Relaxed point defects in TlLaTiO4 (P4/nmm)

Each is one defect in a periodic cell, named by the atoms that it adds and removes. Nearby atoms may have rearranged, and its site needn't be the most stable one. Unless it was free, the lattice is the bulk crystal's, which may come from another functional.

One O vacancy (La16O63Ti16Tl16, charge -1, atomic moments summing to 0.9 μB), loosely relaxed in r2SCAN+rVV10:
111
Lattice="7.5341 7.5341 0 -7.5341 7.5341 0 0 0 14.6601" pbc="T T T"
Tl 0.934 0.934 1.246
Tl -2.828 4.701 1.239
Tl -2.835 12.23 1.239
Tl 0.935 4.683 1.281
Tl -2.841 8.468 1.26
Tl 0.937 8.47 1.278
Tl 4.716 8.471 1.261
Tl 0.938 12.257 1.28
O -0.919 2.782 1.992
O -4.74 6.635 1.991
O -0.945 6.586 1.982
O 2.829 6.582 1.981
O 6.623 6.634 1.991
O -4.733 10.316 1.991
O -0.95 10.36 1.981
O 2.834 10.366 1.981
Ti -0.938 2.815 3.765
Ti -4.714 6.599 3.763
Ti -0.944 6.588 3.753
Ti 2.827 6.588 3.752
Ti 6.598 6.599 3.763
Ti -4.714 10.349 3.764
Ti -0.945 10.359 3.752
Ti 2.828 10.36 3.752
O -2.822 2.821 4.235
O -4.711 4.713 4.223
O -0.94 4.702 4.219
O 2.823 4.701 4.225
O -2.829 6.594 4.23
O 0.942 6.589 4.225
O 4.712 6.593 4.23
O -0.941 8.474 4.221
O 2.825 8.474 4.219
O -2.829 10.355 4.234
O 0.942 10.359 4.22
O -0.939 12.247 4.218
O -0.936 0.94 4.267
O 0.942 2.816 4.258
O -6.592 6.599 4.263
O -4.714 8.474 4.268
La 0.939 0.943 5.92
La -2.822 4.709 5.891
La 0.937 4.711 5.902
La -2.813 8.476 5.902
La 0.941 8.475 5.888
La 4.705 8.473 5.902
La -2.819 12.241 5.891
La 0.94 12.235 5.901
O -0.935 2.828 6.42
O 2.816 2.821 6.421
O -4.71 6.597 6.421
O -0.947 6.586 6.397
O 2.832 6.591 6.397
O -0.937 10.365 6.396
O 2.825 10.358 6.396
O -0.939 14.122 6.419
O 0.939 8.472 8.243
O -2.831 4.705 8.258
O 0.949 4.709 8.274
O 4.702 4.703 8.257
O -2.825 8.483 8.274
O 4.723 8.48 8.273
O 0.952 12.254 8.273
O 0.936 0.937 8.365
La -0.968 2.848 8.775
La -4.683 6.57 8.78
La -0.933 6.591 8.767
La 2.816 6.593 8.77
La -4.68 10.383 8.778
La -0.935 10.361 8.765
La 2.822 10.358 8.769
La -0.959 14.106 8.774
O -4.707 4.706 10.437
O -0.941 4.711 10.431
O 2.83 4.712 10.44
O -2.817 6.591 10.435
O 0.942 6.599 10.435
O 4.707 6.592 10.43
O -0.932 8.476 10.415
O 2.818 8.476 10.41
O -2.817 10.363 10.448
O 0.943 10.354 10.426
O 4.704 10.361 10.445
O -0.941 12.244 10.425
O 0.944 2.83 10.46
O -6.59 6.591 10.475
O -4.702 8.479 10.458
O 6.589 8.477 10.47
Ti 0.945 0.944 10.747
Ti -2.823 4.71 10.922
Ti 0.944 4.729 10.906
Ti 4.714 4.713 10.922
Ti -2.799 8.477 10.903
Ti 0.944 8.478 10.921
Ti 4.683 8.474 10.903
Ti 0.941 12.222 10.906
O -2.823 4.719 12.693
O 0.937 4.73 12.682
O 4.731 4.733 12.693
O -2.792 8.466 12.677
O 0.947 8.483 12.687
O 4.663 8.463 12.677
O 0.933 12.206 12.681
Tl -0.84 2.699 13.262
Tl -4.818 6.696 13.263
Tl 6.685 6.692 13.268
Tl -4.827 10.228 13.259
Tl -0.961 6.562 13.392
Tl 2.84 6.555 13.399
Tl -0.972 10.379 13.396
Tl 2.849 10.386 13.392

One O vacancy (La16O63Ti16Tl16, charge +2), relaxed in HSE06:
111
Lattice="7.5341 7.5341 0 -7.5341 7.5341 0 0 0 14.6601" pbc="T T T"
Tl 0.935 0.934 1.226
Tl 0.936 4.689 1.308
Tl -2.845 8.468 1.307
Tl 4.718 8.47 1.309
Tl 0.937 12.251 1.311
Tl -2.83 4.703 1.353
Tl 0.937 8.47 1.367
Tl -2.831 12.235 1.353
O -0.922 2.794 2.031
O -4.737 6.612 2.031
O -0.933 6.597 2.049
O 2.818 6.587 2.05
O 6.623 6.622 2.031
O -4.727 10.336 2.031
O -0.945 10.351 2.05
O 2.829 10.361 2.049
Ti -0.938 2.819 3.782
Ti -4.713 6.595 3.782
Ti -0.939 6.593 3.796
Ti 2.823 6.592 3.796
Ti 6.597 6.596 3.782
Ti -4.712 10.354 3.782
Ti -0.941 10.356 3.797
Ti 2.824 10.357 3.796
O -0.939 4.699 4.247
O -2.833 6.594 4.248
O 4.718 6.594 4.249
O -0.939 12.25 4.247
O -0.93 0.941 4.277
O -2.817 2.822 4.252
O 0.942 2.813 4.274
O -4.711 4.716 4.251
O 2.824 4.699 4.251
O -6.592 6.603 4.278
O 0.942 6.589 4.264
O -4.719 8.475 4.275
O -0.942 8.474 4.261
O 2.827 8.475 4.257
O -2.833 10.356 4.253
O 0.942 10.36 4.26
La -2.823 4.708 5.871
La 0.941 4.707 5.907
La -6.59 8.475 5.868
La -2.825 8.474 5.907
La 0.945 8.475 5.893
La 4.707 8.475 5.907
La -2.822 12.242 5.87
La 0.941 12.242 5.907
O -0.93 2.811 6.438
O 2.813 2.815 6.438
O -4.721 6.6 6.438
O -0.951 6.586 6.414
O 2.834 6.582 6.414
O 6.607 6.607 6.438
O -0.95 10.363 6.414
O 2.836 10.369 6.414
O -2.826 4.708 8.268
O 0.943 4.699 8.293
O 4.709 4.708 8.267
O -2.837 8.475 8.293
O 0.942 8.475 8.258
O 4.725 8.476 8.294
O 0.945 12.253 8.294
O 0.942 0.941 8.449
La -1.028 2.913 8.742
La -4.62 6.508 8.742
La -4.62 10.443 8.742
La -1.028 14.038 8.742
La -0.927 6.603 8.75
La 2.813 6.608 8.75
La -0.927 10.348 8.75
La 2.813 10.343 8.751
Ti -6.591 8.475 10.287
O -2.827 2.836 10.439
O -4.697 4.706 10.436
O -0.952 4.711 10.441
O 2.838 4.711 10.434
O -2.821 6.581 10.442
O 0.943 6.6 10.395
O 4.708 6.581 10.441
O -0.933 8.476 10.392
O 2.819 8.476 10.398
O -2.821 10.37 10.437
O 0.943 10.351 10.398
O -0.952 12.241 10.44
O -0.934 0.942 10.472
O 0.944 2.82 10.47
O -6.591 6.598 10.47
O -4.714 8.476 10.474
Ti -2.825 4.708 10.904
Ti 0.943 4.737 10.86
Ti 4.709 4.707 10.903
Ti -2.796 8.476 10.862
Ti 0.942 8.475 10.861
Ti 4.682 8.475 10.862
Ti 0.943 12.215 10.861
O 0.949 4.761 12.609
O -2.767 8.481 12.609
O 0.935 8.47 12.616
O 4.661 8.478 12.611
O 0.946 12.197 12.61
O -2.83 4.703 12.674
O 4.703 4.703 12.674
Tl -1.001 2.88 13.166
Tl 2.876 2.878 13.167
Tl -4.657 6.529 13.167
Tl -1.002 14.06 13.172
Tl -0.9 6.633 13.406
Tl 2.778 6.633 13.408
Tl -0.901 10.31 13.408
Tl 2.779 10.31 13.405

One O vacancy (La16O63Ti16Tl16), relaxed in HSE06:
111
Lattice="7.5341 7.5341 0 -7.5341 7.5341 0 0 0 14.6601" pbc="T T T"
Tl -2.828 4.702 1.283
Tl 0.937 4.687 1.323
Tl -6.598 8.468 1.279
Tl -2.841 8.469 1.303
Tl 0.937 8.471 1.31
Tl 4.715 8.47 1.305
Tl -2.836 12.231 1.283
Tl 0.939 12.254 1.323
O -0.937 6.593 2.048
O 2.822 6.581 2.048
O -0.95 10.354 2.048
O 2.836 10.366 2.048
O -0.927 2.785 2.055
O -4.739 6.623 2.055
O 6.624 6.632 2.054
O -4.724 10.328 2.055
Ti -0.94 2.818 3.806
Ti -4.713 6.597 3.806
Ti -0.942 6.591 3.797
Ti 2.826 6.589 3.797
Ti 6.597 6.597 3.805
Ti -4.711 10.353 3.806
Ti -0.943 10.358 3.797
Ti 2.828 10.359 3.797
O -0.939 4.704 4.249
O -0.939 12.246 4.248
O -0.938 0.941 4.288
O -2.823 2.822 4.261
O 0.942 2.818 4.276
O -4.71 4.712 4.254
O 2.824 4.704 4.255
O -6.592 6.597 4.282
O -2.827 6.594 4.255
O 0.942 6.589 4.258
O 4.712 6.594 4.255
O -4.711 8.475 4.285
O -0.941 8.475 4.257
O 2.826 8.475 4.253
O -2.827 10.356 4.261
O 0.942 10.36 4.253
La -2.823 4.706 5.9
La 0.942 4.708 5.909
La -6.592 8.474 5.923
La -2.822 8.475 5.909
La 0.942 8.474 5.899
La 4.708 8.476 5.909
La -2.824 12.242 5.9
La 0.941 12.244 5.908
O -0.938 2.83 6.417
O 2.823 2.828 6.417
O -4.704 6.587 6.418
O -0.946 6.587 6.405
O 2.831 6.591 6.405
O -0.941 10.364 6.404
O 2.826 10.362 6.405
O -0.945 14.121 6.417
O 0.94 8.474 8.244
O 0.936 0.938 8.312
O -2.828 4.707 8.259
O 0.947 4.699 8.274
O 4.705 4.703 8.258
O -2.84 8.478 8.274
O 4.734 8.48 8.274
O 0.947 12.259 8.273
La -0.941 10.358 8.75
La -0.957 2.84 8.751
La -4.696 6.576 8.752
La -0.936 6.592 8.75
La 2.823 6.59 8.75
La -4.69 10.376 8.752
La 2.827 10.361 8.751
La -0.951 14.115 8.75
O -2.825 2.824 10.41
O 0.945 2.817 10.448
O -4.709 4.71 10.408
O -0.94 4.707 10.407
O 2.827 4.708 10.411
O -2.823 6.592 10.406
O 0.943 6.596 10.399
O 4.712 6.594 10.402
O -4.715 8.478 10.45
O -0.935 8.475 10.389
O 2.821 8.476 10.387
O -2.822 10.36 10.412
O 0.943 10.355 10.396
O -0.938 12.246 10.402
O -0.931 0.943 10.459
O -6.59 6.603 10.458
Ti 0.944 0.943 10.748
Ti -2.824 4.708 10.872
Ti 0.943 4.73 10.86
Ti 4.712 4.711 10.872
Ti -2.799 8.476 10.857
Ti 0.943 8.476 10.872
Ti 4.684 8.475 10.857
Ti 0.942 12.221 10.86
O -2.828 4.708 12.618
O 0.943 4.741 12.61
O 4.722 4.722 12.617
O -2.785 8.475 12.605
O 0.941 8.474 12.613
O 4.669 8.472 12.605
O 0.941 12.21 12.609
Tl -0.845 2.706 13.241
Tl -4.814 6.691 13.241
Tl 6.677 6.684 13.245
Tl -4.821 10.237 13.242
Tl -0.97 6.557 13.371
Tl 2.844 6.553 13.373
Tl -0.974 10.381 13.372
Tl 2.851 10.385 13.372

One O vacancy (La16O63Ti16Tl16, charge -1, atomic moments summing to 0.9 μB), relaxed in HSE06:
111
Lattice="7.5341 7.5341 0 -7.5341 7.5341 0 0 0 14.6601" pbc="T T T"
Tl -2.827 4.695 1.228
Tl -2.844 12.221 1.23
Tl 0.935 0.934 1.296
Tl 0.932 4.681 1.302
Tl -2.841 8.463 1.304
Tl 0.936 8.469 1.304
Tl 4.711 8.466 1.306
Tl 0.937 12.257 1.304
O -0.937 6.585 2.045
O 2.823 6.565 2.044
O -0.962 10.362 2.043
O 2.85 10.385 2.043
O -0.927 2.782 2.062
O -4.744 6.622 2.061
O 6.631 6.638 2.058
O -4.722 10.329 2.063
Ti -0.937 2.816 3.811
Ti -4.714 6.599 3.81
Ti -0.942 6.586 3.795
Ti 2.827 6.584 3.794
Ti 6.6 6.601 3.807
Ti -4.712 10.351 3.812
Ti -0.945 10.364 3.793
Ti 2.831 10.367 3.793
O 0.943 6.588 4.247
O -0.939 8.476 4.245
O 2.826 8.476 4.232
O 0.943 10.364 4.229
O -0.938 12.25 4.25
O -0.933 0.941 4.296
O -2.821 2.824 4.268
O 0.943 2.816 4.285
O -4.71 4.716 4.262
O -0.938 4.702 4.254
O 2.825 4.701 4.264
O -6.591 6.602 4.295
O -2.827 6.594 4.255
O 4.714 6.594 4.253
O -4.714 8.475 4.29
O -2.827 10.358 4.269
La -2.822 4.71 5.903
La 0.942 4.711 5.915
La 4.713 4.712 5.901
La -6.59 8.477 5.948
La -2.812 8.473 5.908
La 0.945 8.479 5.886
La 4.696 8.474 5.907
La 0.941 12.237 5.914
O -0.929 2.818 6.427
O -4.709 6.607 6.427
O -0.938 6.579 6.39
O 2.824 6.589 6.388
O 6.595 6.6 6.427
O -4.721 10.343 6.427
O -0.925 10.375 6.388
O 2.811 10.365 6.388
O -2.831 4.699 8.244
O -2.757 8.488 8.234
O 0.938 8.468 8.218
O 4.658 8.486 8.233
O -2.832 12.231 8.243
O 0.952 4.727 8.261
O 0.951 12.247 8.26
O -6.6 8.465 8.385
La -0.925 6.6 8.749
La 2.812 6.597 8.749
La -0.931 10.352 8.749
La 2.815 10.356 8.749
La -0.974 2.838 8.771
La -4.682 6.574 8.771
La 6.568 6.581 8.771
La -4.673 10.378 8.771
O 0.944 2.844 10.44
O -4.711 4.712 10.411
O -0.939 4.706 10.404
O 2.826 4.707 10.415
O -2.796 6.585 10.398
O 0.943 6.598 10.413
O 4.683 6.587 10.394
O -4.614 8.477 10.362
O -0.918 8.475 10.395
O 2.803 8.477 10.389
O 6.501 8.478 10.376
O -2.793 10.368 10.416
O 0.943 10.353 10.404
O 4.68 10.366 10.412
O -0.937 12.248 10.397
O 0.943 14.111 10.461
Ti 0.945 0.944 10.683
Ti -2.825 4.71 10.88
Ti 0.943 4.729 10.877
Ti 4.714 4.713 10.88
Ti -2.799 8.475 10.868
Ti 0.943 8.476 10.908
Ti 4.683 8.474 10.869
Ti 0.941 12.221 10.878
O -2.826 4.719 12.62
O 0.939 4.732 12.627
O 4.731 4.734 12.621
O -2.815 8.467 12.625
O 0.944 8.48 12.648
O 4.692 8.465 12.627
O 0.934 12.21 12.629
Tl -0.804 2.653 13.27
Tl -4.848 6.737 13.269
Tl 6.71 6.733 13.275
Tl -4.853 10.184 13.272
Tl -1.004 6.529 13.374
Tl 2.871 6.527 13.375
Tl -1.01 10.398 13.374
Tl 2.88 10.403 13.371

One O vacancy (La16O63Ti16Tl16, charge -2, atomic moments summing to 1.2 μB), relaxed in HSE06:
111
Lattice="7.5341 7.5341 0 -7.5341 7.5341 0 0 0 14.6601" pbc="T T T"
Tl -2.781 4.568 0.932
Tl -2.898 12.077 1.11
Tl -2.901 8.353 1.214
Tl 4.772 8.476 1.213
Tl 0.934 0.935 1.268
Tl 0.91 4.648 1.279
Tl 0.935 8.454 1.29
Tl 0.981 12.263 1.312
O -0.804 6.592 2.034
O 2.689 6.558 2.03
O -1.068 10.36 2.022
O 2.95 10.392 2.02
O -0.951 2.727 2.102
O -4.929 6.714 2.104
O -4.658 10.328 2.098
O -0.738 14.23 2.086
Ti -0.946 2.818 3.838
Ti -4.735 6.614 3.834
Ti -0.93 6.59 3.774
Ti 2.813 6.59 3.768
Ti -4.696 10.362 3.838
Ti -0.961 10.367 3.762
Ti 2.851 10.376 3.763
Ti -0.919 14.144 3.817
O 0.944 10.366 4.136
O -2.826 6.608 4.17
O 4.71 6.603 4.165
O -0.935 8.483 4.246
O 2.822 8.483 4.222
O -0.934 12.251 4.244
O -0.938 0.945 4.342
O -2.828 2.83 4.341
O 0.946 2.829 4.253
O -4.717 4.719 4.261
O -0.938 4.715 4.262
O 2.827 4.717 4.28
O 0.943 6.597 4.326
O -4.711 8.488 4.333
O -2.819 10.368 4.344
O -6.595 6.606 4.414
La -2.824 4.749 5.909
La 0.943 4.698 5.922
La 4.716 4.75 5.914
La 4.685 8.446 5.91
La -2.803 8.454 5.914
La 0.949 8.516 5.882
La 0.938 12.198 5.912
La 0.945 0.992 5.953
O 2.73 2.843 6.446
O -0.846 2.857 6.438
O -4.578 6.601 6.432
O -1.04 6.592 6.412
O 2.925 6.611 6.415
O 6.454 6.575 6.443
O -0.825 10.378 6.409
O 2.709 10.357 6.405
O 0.942 8.383 8.223
O -2.788 8.611 8.249
O 4.688 8.599 8.248
O -2.826 4.593 8.257
O 0.96 4.818 8.273
O -6.6 8.389 8.312
O -2.84 12.131 8.264
O 0.945 12.353 8.255
La -0.988 2.83 8.778
La -4.736 6.602 8.767
La -0.895 6.609 8.753
La 2.787 6.601 8.761
La -4.661 10.374 8.786
La -0.97 10.363 8.758
La 2.849 10.362 8.753
La -0.916 14.145 8.775
O -2.807 6.599 10.286
O 4.694 6.6 10.31
O 0.942 10.363 10.336
O 0.934 2.839 10.377
O -4.716 4.722 10.38
O -0.944 4.72 10.394
O 2.83 4.717 10.438
O -4.646 8.482 10.4
O -0.922 8.481 10.395
O 2.808 8.484 10.389
O 6.531 8.491 10.418
O -0.933 12.261 10.376
O -6.585 6.6 10.522
O 0.942 6.607 10.482
O -2.793 10.371 10.534
O 4.68 10.372 10.513
Ti -2.832 4.741 10.847
Ti 0.945 0.963 10.869
Ti 0.937 4.715 10.877
Ti 4.723 4.74 10.877
Ti -2.809 8.456 10.874
Ti 0.943 8.499 10.899
Ti 4.693 8.464 10.879
Ti 0.942 12.231 10.865
O 0.911 4.672 12.619
O -2.866 4.898 12.579
O 4.803 4.907 12.607
O -2.786 8.311 12.62
O 4.66 8.352 12.626
O 0.947 8.598 12.637
O 0.926 12.139 12.608
Tl -4.967 10.043 13.249
Tl -0.814 2.652 13.306
Tl 2.89 10.338 13.342
Tl -1.048 10.377 13.348
Tl -0.773 14.245 13.297
Tl -0.984 6.53 13.387
Tl 2.885 6.469 13.39
Tl -4.782 6.597 13.389

One O vacancy (La16O63Ti16Tl16, charge -3, atomic moments summing to 0.8 μB), loosely relaxed in HSE06:
111
Lattice="7.5341 7.5341 0 -7.5341 7.5341 0 0 0 14.6601" pbc="T T T"
Tl -2.789 4.693 0.767
Tl -2.976 8.321 1.123
Tl 0.76 4.583 1.185
Tl -6.612 8.451 1.234
Tl 4.796 8.545 1.18
Tl -3.003 12.029 1.151
Tl 0.927 8.43 1.25
Tl 1.029 12.268 1.286
O -0.784 6.641 2.039
O 2.694 6.559 2.017
O -1.069 10.325 2.012
O 2.92 10.392 2.002
O -0.835 2.603 2.137
O -4.955 6.754 2.134
O -4.694 10.321 2.133
O -0.743 14.258 2.099
Ti 2.812 6.59 3.747
Ti -0.96 10.357 3.745
Ti 2.853 10.374 3.74
Ti -0.926 6.594 3.77
Ti -0.922 14.139 3.819
Ti -0.928 2.796 3.859
Ti -4.735 6.617 3.854
Ti -4.7 10.361 3.865
O 0.945 10.362 4.137
O -0.928 4.709 4.226
O -2.822 6.607 4.176
O 4.709 6.599 4.167
O 2.824 8.482 4.206
O -0.934 12.244 4.227
O 0.951 2.824 4.314
O -4.714 4.714 4.255
O 2.83 4.72 4.282
O 0.948 6.601 4.324
O -0.931 8.483 4.267
O -2.815 10.367 4.337
O 4.711 10.353 4.31
O -6.597 6.597 4.425
O -4.707 8.485 4.361
O 6.597 8.466 4.39
La -2.819 4.736 5.89
La 0.947 4.712 5.912
La 4.72 4.747 5.911
La 4.674 8.441 5.902
La -2.797 8.458 5.908
La 0.961 8.515 5.867
La 0.937 12.189 5.899
La 0.949 0.975 5.951
O -0.88 2.882 6.431
O -4.589 6.595 6.426
O -1.026 6.57 6.401
O 2.927 6.622 6.419
O 2.731 10.339 6.398
O -0.83 10.387 6.416
O 2.766 2.846 6.451
O 6.459 6.54 6.453
O -2.855 4.604 8.238
O 0.947 8.395 8.208
O -2.778 8.598 8.24
O 4.708 8.565 8.243
O 0.962 12.324 8.243
O 0.991 4.813 8.25
O -6.613 8.396 8.289
O -2.838 12.149 8.266
La -0.891 6.616 8.744
La -0.973 2.815 8.777
La -4.735 6.588 8.771
La 2.807 6.597 8.767
La -4.667 10.378 8.797
La -0.958 10.363 8.766
La 2.848 10.361 8.754
La -0.918 14.138 8.792
O -0.935 4.724 10.327
O -2.803 6.596 10.272
O 4.703 6.6 10.341
O 0.948 10.358 10.337
O 0.933 2.849 10.366
O -4.706 4.709 10.394
O 2.833 4.726 10.441
O 0.945 6.613 10.445
O -4.661 8.467 10.387
O -0.92 8.479 10.379
O 2.817 8.486 10.385
O 6.558 8.487 10.432
O -0.932 12.248 10.381
O -6.578 6.579 10.488
O -2.797 10.365 10.506
O 4.699 10.367 10.457
Ti -2.809 4.734 10.82
Ti 0.955 0.959 10.884
Ti 0.936 4.716 10.866
Ti 4.721 4.73 10.887
Ti -2.808 8.453 10.861
Ti 0.947 8.494 10.89
Ti 4.701 8.475 10.882
Ti 0.948 12.23 10.873
O -2.754 4.85 12.546
O 0.857 4.737 12.598
O 4.792 4.85 12.615
O -2.741 8.313 12.595
O 4.649 8.42 12.622
O 0.944 8.568 12.626
O 0.933 12.13 12.613
Tl -5.151 9.817 13.29
Tl -0.599 14.466 13.26
Tl -0.915 2.809 13.413
Tl 2.937 6.393 13.424
Tl -0.942 6.613 13.392
Tl 2.832 10.317 13.38
Tl -1.132 10.458 13.378
Tl -4.769 6.496 13.499

One O vacancy (La16O63Ti16Tl16, charge -4, atomic moments summing to 1.3 μB), relaxed in HSE06:
111
Lattice="7.5341 7.5341 0 -7.5341 7.5341 0 0 0 14.6601" pbc="T T T"
Tl -2.828 4.674 0.843
Tl -2.837 12.204 0.859
Tl -2.984 8.447 0.96
Tl 4.855 8.45 0.95
Tl 0.934 0.945 1.155
Tl 0.934 4.65 1.238
Tl 0.94 8.467 1.236
Tl 0.942 12.296 1.239
O -0.838 6.543 2.026
O 2.728 6.526 2.026
O -0.85 10.422 2.023
O 2.734 10.425 2.024
O -0.739 2.74 2.125
O 2.634 2.751 2.124
O -4.91 6.686 2.124
O -0.735 14.219 2.123
Ti -0.921 2.814 3.838
Ti 2.807 2.816 3.837
Ti -4.728 6.607 3.836
Ti -0.938 6.582 3.754
Ti 2.823 6.58 3.753
Ti -0.938 10.374 3.752
Ti 2.824 10.374 3.752
Ti -0.92 14.141 3.836
O -2.828 2.827 4.238
O -2.821 6.595 4.233
O 4.708 6.595 4.232
O -0.929 8.478 4.223
O 2.815 8.477 4.219
O -2.82 10.361 4.239
O -0.93 4.71 4.282
O 2.818 4.71 4.287
O 0.943 6.593 4.281
O 0.943 10.361 4.275
O -0.931 12.246 4.28
O 2.815 12.246 4.284
O -0.933 0.943 4.359
O 0.944 2.827 4.402
O -6.591 6.594 4.406
O -4.714 8.478 4.356
La -2.825 4.71 5.903
La 0.947 4.737 5.922
La 4.709 4.711 5.906
La -2.799 8.476 5.898
La 0.942 8.479 5.876
La 4.687 8.479 5.897
La 0.941 12.217 5.921
La 0.943 0.943 5.956
O -0.95 6.6 6.418
O 2.84 6.607 6.419
O -0.945 10.354 6.419
O 2.83 10.351 6.418
O -0.977 2.842 6.455
O -4.663 6.582 6.455
O 6.544 6.576 6.456
O -4.669 10.369 6.457
O 0.94 8.472 8.218
O -2.827 4.703 8.261
O 0.948 4.702 8.269
O -6.598 8.468 8.311
O -2.802 8.483 8.251
O 4.696 8.483 8.25
O -2.83 12.234 8.264
O 0.945 12.264 8.269
La -0.949 2.816 8.792
La -4.705 6.594 8.791
La -0.936 6.605 8.758
La 2.825 6.6 8.759
La 6.588 6.603 8.793
La -0.946 10.347 8.759
La -4.695 10.355 8.792
La 2.828 10.355 8.759
O -0.938 4.709 10.383
O 2.823 4.709 10.39
O -2.802 6.592 10.388
O 0.943 6.603 10.383
O 4.688 6.593 10.39
O -4.648 8.474 10.423
O -0.924 8.476 10.392
O 2.809 8.477 10.386
O 6.533 8.477 10.433
O 0.942 10.349 10.375
O -2.802 10.359 10.403
O 4.687 10.358 10.397
O -0.937 12.244 10.384
O 2.822 12.243 10.388
O 0.944 2.817 10.468
O -6.591 6.601 10.482
Ti 0.943 0.943 10.931
Ti -2.825 4.708 10.856
Ti 0.942 4.723 10.87
Ti 4.711 4.71 10.86
Ti -2.813 8.473 10.884
Ti 0.943 8.476 10.891
Ti 4.697 8.475 10.885
Ti 0.943 12.227 10.871
O -2.825 4.712 12.58
O 4.711 4.717 12.585
O 0.941 4.806 12.597
O -2.769 8.467 12.628
O 0.943 8.481 12.629
O 4.643 8.471 12.628
O 0.942 12.135 12.598
Tl 2.627 2.642 13.419
Tl -1.02 6.54 13.423
Tl 2.894 6.533 13.418
Tl -1.02 10.391 13.411
Tl 2.886 10.38 13.419
Tl -0.791 2.674 13.455
Tl -4.873 6.708 13.459
Tl -0.761 14.279 13.451

One O vacancy (La16O63Ti16Tl16, charge +1, atomic moments summing to 0.4 μB), relaxed in HSE06:
111
Lattice="7.5341 7.5341 0 -7.5341 7.5341 0 0 0 14.6601" pbc="T T T"
Tl -2.828 4.701 1.274
Tl 0.937 4.696 1.303
Tl -6.595 8.468 1.269
Tl -2.83 8.465 1.3
Tl 0.939 8.468 1.33
Tl 4.706 8.466 1.302
Tl -2.829 12.233 1.276
Tl 0.94 12.24 1.306
O -0.932 2.803 2.032
O -4.719 6.603 2.032
O -0.941 6.581 2.045
O 2.828 6.581 2.045
O -4.716 10.335 2.031
O -0.945 10.359 2.045
O 2.834 10.359 2.045
O -0.925 14.138 2.032
Ti -0.938 2.816 3.781
Ti -4.709 6.591 3.781
Ti -0.94 6.586 3.792
Ti 2.827 6.586 3.793
Ti -4.71 10.35 3.78
Ti -0.94 10.354 3.793
Ti 2.828 10.354 3.793
Ti -0.937 14.125 3.781
O -0.941 8.47 4.247
O 2.829 8.47 4.249
O -0.929 0.936 4.27
O -2.816 2.817 4.256
O 0.944 2.809 4.269
O -4.709 4.712 4.252
O -0.937 4.695 4.254
O 2.825 4.695 4.252
O -6.59 6.599 4.269
O -2.83 6.59 4.256
O 0.944 6.585 4.251
O 4.718 6.59 4.255
O -4.717 8.47 4.274
O -2.831 10.351 4.255
O 0.944 10.357 4.25
O -0.937 12.246 4.255
La -2.823 4.702 5.87
La 0.944 4.706 5.903
La -6.591 8.47 5.875
La -2.817 8.472 5.903
La 0.943 8.47 5.89
La 4.709 8.472 5.903
La -2.824 12.236 5.869
La 0.945 12.236 5.903
O -0.923 2.8 6.432
O -4.729 6.601 6.432
O -0.941 6.588 6.403
O 2.829 6.58 6.403
O -4.726 10.34 6.431
O -0.946 10.354 6.403
O 2.834 10.362 6.403
O -0.917 14.145 6.432
O -2.822 4.706 8.238
O 0.947 8.47 8.242
O -2.821 12.238 8.237
O 0.943 4.707 8.272
O -2.826 8.471 8.273
O 4.709 8.472 8.273
O 0.941 12.237 8.273
O -6.589 8.472 8.448
La -1.021 2.905 8.741
La -4.622 6.507 8.742
La -0.924 6.602 8.746
La 2.813 6.604 8.746
La -0.923 10.341 8.745
La 2.811 10.339 8.745
La -4.624 10.437 8.74
La -1.021 14.039 8.742
Ti -6.589 8.472 10.333
O 0.945 2.825 10.431
O -0.946 4.712 10.419
O 2.835 4.712 10.411
O -2.814 6.581 10.419
O 0.944 6.597 10.397
O 4.705 6.58 10.417
O -4.703 8.472 10.432
O -0.93 8.471 10.393
O 2.819 8.472 10.4
O 6.592 8.471 10.427
O 0.945 10.346 10.401
O -2.815 10.363 10.413
O 4.704 10.362 10.414
O -0.945 12.232 10.419
O 2.835 12.23 10.412
O 0.945 14.119 10.428
Ti -2.823 4.704 10.904
Ti 0.946 4.732 10.857
Ti -2.794 8.473 10.855
Ti 0.944 8.471 10.884
Ti 4.684 8.472 10.855
Ti -2.823 12.238 10.904
Ti 0.945 12.212 10.857
O 0.953 4.732 12.605
O -2.793 8.48 12.602
O 0.937 8.467 12.627
O 4.693 8.475 12.602
O 0.951 12.221 12.605
O -2.831 4.699 12.652
O -2.83 12.234 12.652
Tl -0.883 2.756 13.222
Tl -4.769 6.647 13.223
Tl -4.772 10.288 13.222
Tl -0.882 14.183 13.222
Tl -0.944 6.586 13.383
Tl 2.834 6.582 13.389
Tl -0.945 10.362 13.388
Tl 2.832 10.361 13.386
